Relaxed point defects in Y2AlSe (Cmcm)

Each is one defect in a periodic cell, named by the atoms that it adds and removes. Nearby atoms may have rearranged, and its site needn't be the most stable one. Unless it was free, the lattice is the bulk crystal's, which may come from another functional.

One Al vacancy (Al11Se12Y24), relaxed in r2SCAN:
47
Lattice="8.5417 0 -4.0989 -2.1354 -11.2583 0 -6.4063 11.2583 -8.1977" pbc="T T T"
Y -0.036 1.489 -11.282
Se -0.008 4.293 -11.274
Y 0.005 7.073 -11.274
Y -0.076 -1.511 -9.263
Al 2.107 0.829 -9.232
Al -2.134 0.941 -9.152
Y -2.141 4.031 -9.198
Y 2.122 4.019 -9.218
Se -2.136 6.907 -9.222
Se 2.146 6.898 -9.224
Y -2.048 9.755 -9.248
Y -2.134 -4.016 -7.192
Y 2.138 -4.03 -7.174
Al -6.437 -0.885 -7.198
Al -2.127 -0.867 -7.162
Al 2.138 -0.887 -7.17
Y -4.302 1.504 -7.163
Y 0.027 1.506 -7.15
Y 4.244 1.507 -7.201
Se -4.282 4.349 -7.159
Se 4.266 4.348 -7.186
Se 0.004 4.354 -7.159
Y -4.279 7.237 -7.191
Al 6.4 0.945 -5.194
Y 4.264 -7.228 -5.144
Se -4.269 -4.355 -5.128
Se 0.005 -4.357 -5.122
Se 4.264 -4.352 -5.121
Y -4.289 -1.52 -5.137
Y 0.019 -1.519 -5.108
Y 4.356 -1.505 -5.079
Al 2.166 0.836 -5.114
Al -2.135 0.852 -5.125
Y -2.137 4.031 -5.126
Y 2.152 4.019 -5.126
Y 2.165 -9.733 -3.059
Se -2.13 -6.906 -3.087
Se 2.139 -6.905 -3.076
Y -2.133 -4.017 -3.056
Y 2.144 -4.018 -3.056
Al -2.142 -0.863 -3.085
Al 2.172 -0.88 -3.052
Y 0.031 1.504 -3.087
Al -0.001 -10.408 -1.026
Y 0.003 -7.233 -1.027
Se 0.005 -4.356 -1.026
Y -0.083 -1.508 -1.004
